Relaxed structures: Fd-3m MgAl2O4(110) on Amm2 BaTiO3(010)

1 cell of MgAl2O4(110) on 2 of BaTiO3(010), with [1-10] along [001]; the film is strained by −0.3% and −1.5% in the plane and +0.8% along its normal. The learned potential PET-MAD placed the film on the substrate, for up to three pairs of terminations. DFT then relaxed up to 6 Å on each side of the interface, with the rest of the substrate held and the rest of the film rigid, and the same atoms of each slab alone.

The interface (28 Al, 14 Ba, 14 Mg, 98 O and 14 Ti atoms), relaxed in r2SCAN+rVV10:
168
Lattice="0 5.6833 0 -7.9432 0 0 0 0 53.76" pbc="T T F"
O -5.959 1.417 6.853
O -1.988 1.417 6.853
Ba -7.94 0.006 7.913
Ba -3.968 0.006 7.913
O -3.977 3.015 8.011
O -0.005 3.015 8.011
Ti -5.948 2.628 8.096
Ti -1.976 2.628 8.096
O -5.961 4.432 9.397
O -1.989 4.432 9.397
O -5.957 1.513 9.516
O -1.985 1.513 9.516
O -3.975 0.065 10.846
O -0.003 0.065 10.846
Ti -5.951 5.599 10.842
Ti -1.98 5.599 10.842
Ba -7.94 2.854 10.896
Ba -3.969 2.854 10.896
O -5.957 1.513 12.306
O -1.986 1.513 12.306
O -5.957 4.354 12.26
O -1.986 4.354 12.26
Ba -3.972 0.007 13.7
Ba 0 0.007 13.7
Ti -5.957 2.783 13.7
Ti -1.986 2.783 13.7
O -3.972 2.919 13.7
O 0 2.919 13.7
O -5.957 1.513 15.094
O -1.986 1.513 15.094
O -5.957 4.354 15.14
O -1.986 4.354 15.14
O -3.972 0.078 16.534
O 0 0.078 16.534
Ba -3.972 2.849 16.534
Ba 0 2.849 16.534
Ti -5.957 5.625 16.534
Ti -1.986 5.625 16.534
O -5.957 4.354 17.928
O -1.986 4.354 17.928
O -5.957 1.513 17.974
O -1.986 1.513 17.974
Ba -3.972 0.007 19.368
Ba 0 0.007 19.368
Ti -5.957 2.783 19.368
Ti -1.986 2.783 19.368
O -3.972 2.919 19.368
O 0 2.919 19.368
O -1.99 1.523 20.743
O -5.963 1.527 20.765
O -5.972 4.354 20.831
O -1.985 4.365 20.815
O -4.021 0.073 22.208
O -0.008 0.095 22.203
Ba -7.94 2.854 22.186
Ba -3.953 2.877 22.185
Ti -5.946 5.603 22.215
Ti -1.906 5.634 22.225
O -2.017 1.537 23.559
O -1.965 4.389 23.6
O -5.948 1.524 23.662
O -5.992 4.378 23.657
Ba -3.96 0.149 24.866
Ti -6.023 2.727 25.047
Ti -1.879 2.742 25.039
O -7.93 2.894 25.029
O -3.993 3.015 25.115
Ba -0.012 5.672 25.357
O -2.077 1.409 26.244
O -5.877 1.397 26.411
O -2.135 4.102 26.469
O -5.765 3.962 26.695
Al -3.854 3.669 26.833
Mg -2.816 0.93 27.995
Al -5.987 2.345 28.041
Mg -0.945 3.777 28.038
O -4.029 5.081 28.028
O -4.016 2.477 28.117
Al -5.939 5.139 28.146
O -7.735 5.31 28.067
O -7.76 2.297 28.203
O -5.948 0.916 29.246
O -5.758 3.754 29.341
Al -7.902 0.94 29.404
O -1.838 0.915 29.64
Al -3.908 3.754 29.555
O -2.041 3.764 29.644
Mg -4.927 0.92 30.907
O -0.032 2.167 30.945
Al -1.909 2.333 30.927
O -3.814 2.488 30.942
Mg -6.902 3.75 30.916
O -3.82 5.028 30.931
Al -1.91 5.184 30.923
O -0.026 5.345 30.907
O -1.827 0.914 32.196
O -2.021 3.756 32.196
Al -7.881 0.914 32.359
Al -3.909 3.755 32.358
O -5.991 0.914 32.52
O -5.799 3.755 32.52
Mg -2.907 0.915 33.795
O -7.785 2.175 33.794
Al -5.895 2.334 33.794
O -4.005 2.494 33.794
Mg -0.94 3.754 33.794
O -4.002 5.019 33.794
Al -5.895 5.176 33.794
O -7.788 5.333 33.794
O -5.992 0.915 35.068
O -5.799 3.755 35.068
Al -7.881 0.914 35.23
Al -3.909 3.755 35.231
O -1.827 0.913 35.392
O -2.02 3.756 35.392
Mg -4.911 0.912 36.666
O -0.031 2.178 36.666
Al -1.924 2.334 36.666
O -3.816 2.492 36.666
Mg -6.879 3.757 36.667
O -3.814 5.016 36.666
Al -1.924 5.176 36.666
O -0.033 5.336 36.666
O -1.827 0.914 37.94
O -2.021 3.756 37.94
Al -7.881 0.914 38.103
Al -3.909 3.755 38.102
O -5.991 0.914 38.264
O -5.799 3.755 38.264
Mg -2.907 0.915 39.539
O -7.785 2.175 39.538
Al -5.895 2.334 39.538
O -4.005 2.494 39.538
Mg -0.94 3.754 39.538
O -4.002 5.019 39.538
Al -5.895 5.176 39.538
O -7.788 5.333 39.537
O -5.992 0.915 40.812
O -5.799 3.755 40.812
Al -7.881 0.914 40.974
Al -3.909 3.755 40.975
O -1.827 0.913 41.136
O -2.02 3.756 41.136
Mg -4.936 0.913 42.432
O -0.039 2.159 42.403
Al -1.905 2.335 42.414
O -3.809 2.479 42.382
Mg -6.958 3.756 42.352
O -3.809 5.03 42.377
Al -1.903 5.176 42.413
O -0.037 5.355 42.402
O -1.848 0.914 43.694
Al -3.889 3.755 43.733
O -2.038 3.757 43.72
Al -7.932 0.92 43.949
O -5.76 3.748 43.856
O -5.98 0.922 44.11
Al -6.016 2.46 45.134
Al -6.018 5.054 45.118
O -7.773 2.258 45.202
O -4.082 2.406 45.231
O -4.104 5.103 45.191
O -7.77 5.261 45.19
Mg -2.893 0.898 45.273
Mg -0.983 3.765 45.542
Al -3.944 3.773 46.415
O -5.749 3.763 46.477
O -2.346 3.846 46.924

The strained slab of Fd-3m MgAl2O4(110) alone (28 Al, 14 Mg and 56 O atoms), relaxed in r2SCAN+rVV10:
98
Lattice="0 5.6833 0 -7.9432 0 0 0 0 33.6" pbc="T T F"
O -2.4 4.59 6.641
O -5.733 3.845 6.873
Al -3.939 3.907 6.993
Mg -2.793 0.681 7.908
O -3.975 2.37 7.924
Mg -1.003 3.839 7.854
O -7.789 2.292 8.082
Al -6.009 2.466 8.145
O -7.769 5.284 8.198
Al -6.037 5.062 8.29
O -4.181 5.096 8.342
O -5.995 0.972 9.228
Al -0.005 0.971 9.387
O -5.776 3.679 9.492
O -1.87 0.919 9.622
O -2.053 3.768 9.637
Al -3.909 3.78 9.653
Mg -4.944 0.925 10.903
O -0.057 2.168 10.93
Al -1.922 2.333 10.925
Al -1.907 5.191 10.938
O -0.036 5.366 10.95
O -3.814 2.483 10.961
Mg -6.967 3.757 11.007
O -3.823 5.038 11.008
O -1.831 0.919 12.219
O -2.024 3.762 12.219
Al -7.884 0.919 12.381
Al -3.913 3.761 12.381
O -5.995 0.919 12.543
O -5.802 3.76 12.543
Mg -2.911 0.921 13.817
O -7.789 2.18 13.816
Al -5.899 2.34 13.817
O -4.008 2.5 13.817
Mg -0.943 3.759 13.817
O -4.006 5.024 13.816
Al -5.899 5.181 13.817
O -7.792 5.338 13.816
O -5.996 0.92 15.091
O -5.802 3.76 15.091
Al -7.884 0.919 15.253
Al -3.913 3.76 15.253
O -1.83 0.919 15.415
O -2.023 3.761 15.415
Mg -4.915 0.917 16.689
O -0.034 2.183 16.688
Al -1.927 2.34 16.689
O -3.82 2.497 16.688
Mg -6.882 3.762 16.689
O -3.817 5.022 16.688
Al -1.927 5.181 16.689
O -0.036 5.341 16.689
O -1.831 0.919 17.963
O -2.024 3.762 17.963
Al -7.884 0.919 18.125
Al -3.913 3.761 18.125
O -5.995 0.919 18.287
O -5.802 3.76 18.287
Mg -2.911 0.921 19.561
O -7.789 2.18 19.56
Al -5.899 2.34 19.561
O -4.008 2.5 19.561
Mg -0.943 3.759 19.561
O -4.006 5.024 19.56
Al -5.899 5.181 19.561
O -7.792 5.338 19.56
O -5.996 0.92 20.835
O -5.802 3.76 20.835
Al -7.884 0.919 20.997
Al -3.913 3.76 20.997
O -1.83 0.919 21.159
O -2.023 3.761 21.159
O -0.042 2.165 22.425
Al -1.908 2.34 22.436
O -3.812 2.484 22.405
Mg -6.962 3.761 22.375
O -3.813 5.035 22.4
Al -1.907 5.181 22.436
O -0.04 5.36 22.425
Mg -4.94 0.918 22.455
O -1.851 0.919 23.717
O -2.041 3.762 23.743
Al -3.892 3.76 23.756
O -5.763 3.753 23.879
Al -7.935 0.925 23.971
O -5.984 0.927 24.132
Al -6.022 5.059 25.141
O -7.777 2.263 25.224
Al -6.02 2.466 25.157
O -4.107 5.108 25.214
O -7.774 5.266 25.212
Mg -2.896 0.903 25.295
O -4.086 2.411 25.254
Mg -0.987 3.771 25.565
Al -3.948 3.779 26.438
O -5.752 3.768 26.499
O -2.35 3.852 26.947
